Relaxed surfaces of AuI2Cs3 (P4/mmm)

Miller indices refer to the conventional cell with roughly a = 4.5 Å, c = 13.3 Å. A slab's termination, or an adsorbate's site, needn't be the most stable one. Unless it was free, the lattice is the bulk crystal's, which may come from another functional.

A (100) slab (8 Au, 24 Cs and 16 I atoms), relaxed in r2SCAN+rVV10:
48
Lattice="8.8858 0 0 4.4429 13.289 0 0 0 34.1517" pbc="T T F"
I 4.443 4.383 8.324
I 8.886 8.906 8.324
Au 0 0 9.587
Cs 2.221 6.644 10.282
Cs 6.664 6.644 10.282
Cs 2.359 2.187 10.506
Cs 6.527 2.187 10.506
Cs 6.802 11.102 10.506
Cs 10.97 11.102 10.506
Au 0 0 12.538
I 8.886 4.399 12.476
I 4.443 8.89 12.476
Au 4.443 0 12.614
I 4.443 4.412 12.768
I 8.886 8.877 12.768
Cs 2.178 2.035 14.846
Cs 6.707 2.035 14.846
Cs 6.621 11.254 14.846
Cs 11.15 11.254 14.846
Cs 2.221 6.644 14.884
Cs 6.664 6.644 14.884
Au 4.443 0 16.98
I 8.886 4.324 17.025
I 4.443 8.965 17.025
I 4.443 4.324 17.127
I 8.886 8.965 17.127
Au 0 0 17.171
Cs 2.264 2.035 19.306
Cs 6.621 2.035 19.306
Cs 2.221 6.644 19.267
Cs 6.664 6.644 19.267
Cs 6.707 11.254 19.306
Cs 11.064 11.254 19.306
I 8.886 4.412 21.384
I 4.443 8.877 21.384
Au 0 0 21.538
Au 4.443 0 21.613
I 4.443 4.399 21.676
I 8.886 8.89 21.676
Cs 2.084 2.187 23.646
Cs 6.802 2.187 23.646
Cs 6.527 11.102 23.646
Cs 11.245 11.102 23.646
Cs 2.221 6.644 23.87
Cs 6.664 6.644 23.87
Au 4.443 0 24.564
I 8.886 4.383 25.828
I 4.443 8.906 25.828

A (111) slab (10 Au, 30 Cs and 20 I atoms), relaxed in r2SCAN+rVV10:
60
Lattice="12.5665 0 0 3.1416 13.6553 0 0 0 31.6667" pbc="T T F"
Cs 12.574 5.883 8.156
I 3.018 7.977 8.566
I 9.554 7.961 8.561
Cs 6.293 9.919 9.222
Cs 12.563 10.201 9.392
Au 3.149 12.131 10.041
Au 9.415 12.099 10.046
Cs 3.162 0.456 10.297
Cs 9.404 0.525 10.315
I 12.568 2.874 10.401
I 6.28 2.754 10.588
Cs 3.289 5.115 11.168
Cs 9.276 5.121 11.171
I 12.567 7.215 11.761
I 6.283 7.303 11.863
Cs 3.135 9.444 12.339
Cs 9.432 9.443 12.348
Au 6.28 11.456 12.775
Au 12.569 11.485 12.811
Cs 3.153 13.496 13.301
Cs 9.413 13.503 13.302
I 3.121 2.094 13.734
I 9.446 2.094 13.74
Cs 12.572 4.287 14.235
Cs 6.278 4.276 14.274
I 3.133 6.494 14.83
I 9.434 6.492 14.83
Cs 12.567 8.75 15.376
Cs 6.283 8.76 15.386
Au 3.142 10.764 15.833
Au 9.425 10.764 15.833
Cs 6.283 12.779 16.291
Cs 12.566 12.768 16.281
I 6.274 1.381 16.837
I 12.575 1.379 16.837
Cs 3.136 3.586 17.432
Cs 9.431 3.597 17.393
I 6.262 5.779 17.927
I 12.587 5.779 17.933
Cs 3.131 8.032 18.366
Cs 9.437 8.025 18.364
Au 6.28 10.044 18.855
Au 12.57 10.072 18.892
Cs 3.148 12.084 19.328
Cs 9.417 12.086 19.319
I 9.425 0.57 19.804
I 3.141 0.658 19.905
Cs 6.432 2.752 20.496
Cs 12.419 2.758 20.499
I 9.428 5.119 21.079
I 3.14 4.999 21.266
Cs 6.305 7.348 21.352
Cs 12.546 7.417 21.37
Au 3.134 9.397 21.625
Au 9.435 9.43 21.621
Cs 6.287 11.328 22.274
Cs 12.557 11.609 22.445
I 3.266 13.551 23.101
I 9.296 13.568 23.106
Cs 3.134 1.99 23.511

A (102) slab (8 Au, 24 Cs and 16 I atoms), relaxed in r2SCAN+rVV10 with the first 22 atoms held:
48
Lattice="8.8858 0 0 0 15.9861 0 0 0 31.1533" pbc="T T F"
Cs 2.221 10.577 12.59
Cs 6.664 10.577 12.59
I 0 7.442 13.166
I 4.443 7.442 13.166
Cs 2.221 4.289 13.73
Cs 6.664 4.289 13.73
I 0 1.135 14.294
I 4.443 1.135 14.294
Cs 2.221 13.986 14.87
Cs 6.664 13.986 14.87
Au 0 11.047 15.577
Au 4.443 11.047 15.577
Cs 2.221 8.108 16.284
Cs 6.664 8.108 16.284
I 0 4.972 16.859
I 4.443 4.972 16.859
Cs 2.221 1.819 17.423
Cs 6.664 1.819 17.423
I 0 14.652 17.987
I 4.443 14.652 17.987
Cs 2.221 11.517 18.563
Cs 6.664 11.517 18.563
Cs 2.267 12.629 8.987
Cs 6.618 12.629 8.987
Au 0 15.068 9.143
I 0 9.748 9.405
I 4.443 9.678 9.412
Cs 2.208 6.708 10.07
Cs 6.678 6.708 10.07
I 0 3.707 10.609
I 4.443 3.696 10.558
Cs 2.215 0.671 11.217
Cs 6.671 0.671 11.217
Au 0 13.561 11.722
Au 4.443 13.566 11.766
Au 0 8.528 19.387
Au 4.443 8.533 19.431
Cs 2.228 5.437 19.936
Cs 6.658 5.437 19.936
I 4.443 2.401 20.544
I 0 2.412 20.595
Cs 2.235 15.386 21.084
Cs 6.651 15.386 21.084
I 4.443 12.345 21.749
I 0 12.416 21.741
Au 4.443 7.026 22.01
Cs 2.176 9.465 22.166
Cs 6.71 9.465 22.166

A (112) slab (5 Au, 15 Cs and 10 I atoms), relaxed in r2SCAN+rVV10:
30
Lattice="6.2832 0 0 0 14.6995 0 0 0 31.448" pbc="T T F"
I 0 8.179 8.136
Cs 3.142 9.897 9.095
Cs 0 4.941 9.85
Au 0 11.885 10.356
Cs 3.142 13.736 10.96
I 3.142 6.601 11.068
I 0 1.418 11.631
Cs 0 8.768 11.993
Au 3.142 10.634 12.893
Cs 3.142 3.343 12.986
Cs 0 12.504 13.8
I 0 5.369 13.87
I 3.142 14.618 14.683
Cs 3.142 7.484 14.851
Cs 0 1.978 15.724
Au 0 9.328 15.724
Cs 3.142 11.172 16.597
I 3.142 4.038 16.765
Cs 0 6.152 17.648
I 0 13.287 17.578
Cs 3.142 0.614 18.462
Au 3.142 8.023 18.555
Cs 0 9.889 19.455
I 0 2.539 19.817
I 3.142 12.055 20.38
Cs 3.142 4.92 20.488
Au 0 6.772 21.092
Cs 0 13.715 21.598
Cs 3.142 8.759 22.353
I 0 10.477 23.312

A (210) slab (12 Au, 36 Cs and 24 I atoms), relaxed in r2SCAN+rVV10 with the first 30 atoms held:
72
Lattice="9.9347 0 0 0 26.578 0 0 0 28.3016" pbc="T T F"
Cs 2.98 2.051 12.164
Cs 2.98 6.644 12.164
Cs 2.98 11.238 12.164
Cs 2.98 15.34 12.164
Cs 2.98 19.933 12.164
Cs 2.98 24.527 12.164
Au 5.961 0 13.157
I 5.961 4.337 13.157
I 5.961 8.952 13.157
Au 5.961 13.289 13.157
I 5.961 17.626 13.157
I 5.961 22.241 13.157
Cs 8.941 2.051 14.151
Cs 8.941 6.644 14.151
Cs 8.941 11.238 14.151
Cs 8.941 15.34 14.151
Cs 8.941 19.933 14.151
Cs 8.941 24.527 14.151
Au 1.987 0 15.144
I 1.987 4.337 15.144
I 1.987 8.952 15.144
Au 1.987 13.289 15.144
I 1.987 17.626 15.144
I 1.987 22.241 15.144
Cs 4.967 2.051 16.138
Cs 4.967 6.644 16.138
Cs 4.967 11.238 16.138
Cs 4.967 15.34 16.138
Cs 4.967 19.933 16.138
Cs 4.967 24.527 16.138
Cs 1.552 19.933 8.277
Cs 1.587 1.816 8.472
Cs 1.587 11.473 8.472
I 4.201 4.297 9.125
I 4.201 8.992 9.125
I 4.209 17.563 9.104
I 4.209 22.304 9.104
Au 4.265 13.312 9.651
Au 4.265 26.555 9.651
Cs 6.97 6.644 10.152
Cs 6.875 19.933 10.249
Cs 7.021 15.364 10.312
Cs 7.021 24.503 10.312
Cs 6.935 2.078 10.354
Cs 6.935 11.211 10.354
I 0.002 4.291 11.012
I 0.002 8.998 11.012
I -0.001 17.698 10.989
I -0.001 22.169 10.989
Au 9.899 0.056 11.263
Au 9.899 13.233 11.263
Au 7.984 13.345 17.039
Au 7.984 26.522 17.039
I 7.948 4.409 17.312
I 7.948 8.88 17.312
I 7.946 17.58 17.289
I 7.946 22.287 17.289
Cs 1.013 15.367 17.947
Cs 1.013 24.5 17.947
Cs 0.927 2.075 17.99
Cs 0.927 11.214 17.99
Cs 1.073 6.644 18.053
Cs 0.978 19.933 18.149
Au 3.683 0.023 18.65
Au 3.683 13.266 18.65
I 3.738 4.274 19.197
I 3.738 9.015 19.197
I 3.747 17.586 19.176
I 3.747 22.281 19.176
Cs 6.361 15.105 19.83
Cs 6.361 24.762 19.83
Cs 6.396 6.644 20.024

A (203) slab (12 Au, 36 Cs and 24 I atoms), relaxed in r2SCAN+rVV10 with the first 30 atoms held:
72
Lattice="8.8858 0 0 0 29.7329 0 0 0 28.4418" pbc="T T F"
Cs 2.221 18.814 12.235
Cs 6.664 18.814 12.235
Cs 2.221 28.578 12.161
Cs 6.664 28.578 12.161
Cs 2.221 9.05 12.309
Cs 6.664 9.05 12.309
I 0 15.755 13.186
I 4.443 15.755 13.186
Au 0 25.75 13.228
Au 4.443 25.75 13.228
I 0 6.011 13.27
I 4.443 6.011 13.27
Cs 2.221 12.716 14.147
Cs 6.664 12.716 14.147
Cs 2.221 2.952 14.221
Cs 6.664 2.952 14.221
Cs 2.221 22.921 14.295
Cs 6.664 22.921 14.295
Au 0 9.887 15.214
Au 4.443 9.887 15.214
I 0 29.626 15.172
I 4.443 29.626 15.172
I 0 19.881 15.255
I 4.443 19.881 15.255
Cs 2.221 26.587 16.133
Cs 6.664 26.587 16.133
Cs 2.221 16.823 16.207
Cs 6.664 16.823 16.207
Cs 2.221 7.058 16.28
Cs 6.664 7.058 16.28
Cs 2.221 20.262 8.386
Cs 2.221 0.105 8.458
Cs 2.221 10.653 8.588
I 4.476 17.518 9.207
I 8.852 17.518 9.207
I 4.47 7.899 9.29
I 8.858 7.899 9.29
Au 0.037 27.389 9.653
Au 4.406 27.389 9.653
Cs 6.664 5.007 10.276
Cs 2.221 5.082 10.315
Cs 6.664 14.613 10.274
Cs 2.221 14.781 10.332
Cs 6.664 24.804 10.445
Cs 2.221 24.84 10.539
I 0.034 1.955 11.021
I 4.408 1.955 11.021
I 0.028 21.831 11.143
I 4.415 21.831 11.143
Au 0.136 11.907 11.307
Au 4.307 11.907 11.307
Au 4.578 23.73 17.135
Au 8.75 23.73 17.135
I 4.471 13.806 17.299
I 8.858 13.806 17.299
I 4.477 3.949 17.42
I 8.851 3.949 17.42
Cs 6.664 10.797 17.903
Cs 2.221 10.832 17.997
Cs 6.664 0.822 18.126
Cs 6.664 20.856 18.11
Cs 2.221 0.897 18.166
Cs 2.221 21.024 18.168
Au 4.48 8.248 18.789
Au 8.849 8.248 18.789
I 0.033 18.118 19.234
I 4.41 18.118 19.234
I 0.027 27.737 19.152
I 4.416 27.737 19.152
Cs 6.664 24.984 19.853
Cs 6.664 5.799 19.983
Cs 6.664 15.375 20.056

A (100) slab (8 Au, 24 Cs and 16 I atoms), relaxed in r2SCAN+rVV10:
48
Lattice="8.8858 0 0 4.4429 13.289 0 0 0 34.1517" pbc="T T F"
Cs 2.221 6.644 8.489
Cs 6.664 1.706 8.861
Cs 6.664 11.583 8.861
I 4.438 4.283 10.256
I 8.891 4.283 10.256
I 4.438 9.006 10.256
I 8.891 9.006 10.256
Au 0 0 10.915
Au 4.443 0 10.915
Cs 6.664 6.644 12.349
Cs 2.221 2.168 12.605
Cs 2.221 6.644 12.629
Cs 11.107 11.121 12.605
Cs 6.664 2.116 12.859
Cs 6.664 11.173 12.859
I 4.44 4.401 14.849
I 8.889 4.401 14.849
I 4.44 8.888 14.849
I 8.889 8.888 14.849
Au 0 0 14.856
Au 4.443 0 14.856
Cs 2.221 2.061 17.024
Cs 6.664 6.644 17.037
Cs 11.107 11.228 17.024
Cs 6.664 2.061 17.128
Cs 2.221 6.644 17.114
Cs 6.664 11.228 17.128
Au 0 0 19.296
Au 4.443 0 19.296
I 4.446 4.401 19.303
I 8.883 4.401 19.303
I 4.446 8.888 19.303
I 8.883 8.888 19.303
Cs 2.221 2.116 21.292
Cs 11.107 11.173 21.292
Cs 6.664 2.168 21.546
Cs 6.664 6.644 21.522
Cs 6.664 11.121 21.546
Cs 2.221 6.644 21.803
Au 0 0 23.236
Au 4.443 0 23.236
I 4.448 4.283 23.895
I 8.881 4.283 23.895
I 4.448 9.006 23.895
I 8.881 9.006 23.895
Cs 2.221 1.706 25.29
Cs 11.107 11.583 25.29
Cs 6.664 6.644 25.663

A (001) slab (2 Au, 6 Cs and 4 I atoms), relaxed in r2SCAN+rVV10:
12
Lattice="6.2832 0 0 0 6.2832 0 0 0 29.669" pbc="T T F"
Cs 3.142 0 8.646
I 0 0 10.496
I 3.142 3.142 10.496
Cs 0 3.142 12.657
Cs 3.142 0 12.903
Au 0 0 14.834
Au 3.142 3.142 14.834
Cs 0 3.142 16.766
Cs 3.142 0 17.012
I 0 0 19.173
I 3.142 3.142 19.173
Cs 0 3.142 21.023

A (110) slab (7 Au, 21 Cs and 14 I atoms), relaxed in r2SCAN+rVV10 with the first 6 atoms held:
42
Lattice="6.2832 0 0 0 13.289 0 0 0 35.2297" pbc="T T F"
Au 3.142 0 17.615
Cs 0 2.051 17.615
I 3.142 4.337 17.615
Cs 0 6.644 17.615
I 3.142 8.952 17.615
Cs 0 11.238 17.615
I 0 4.315 8.063
Cs 3.142 6.644 8.114
I 0 8.974 8.063
Cs 3.142 2.058 8.325
Cs 3.142 11.231 8.325
Au 0 0 8.559
Cs 0 6.644 11.249
I 3.142 4.376 11.312
I 3.142 8.913 11.312
Au 3.142 0 11.377
Cs 0 2.09 11.395
Cs 0 11.199 11.395
Au 0 0 14.506
Cs 3.142 2.061 14.483
I 0 4.362 14.479
Cs 3.142 6.644 14.477
I 0 8.927 14.479
Cs 3.142 11.228 14.483
Au 0 0 20.724
Cs 3.142 2.061 20.747
Cs 3.142 11.228 20.747
I 0 4.362 20.751
Cs 3.142 6.644 20.752
I 0 8.927 20.751
Cs 0 2.09 23.835
Cs 0 11.199 23.835
Au 3.142 0 23.852
I 3.142 4.376 23.917
I 3.142 8.913 23.917
Cs 0 6.644 23.98
Au 0 0 26.671
Cs 3.142 2.058 26.904
Cs 3.142 11.231 26.904
Cs 3.142 6.644 27.116
I 0 4.315 27.166
I 0 8.974 27.166
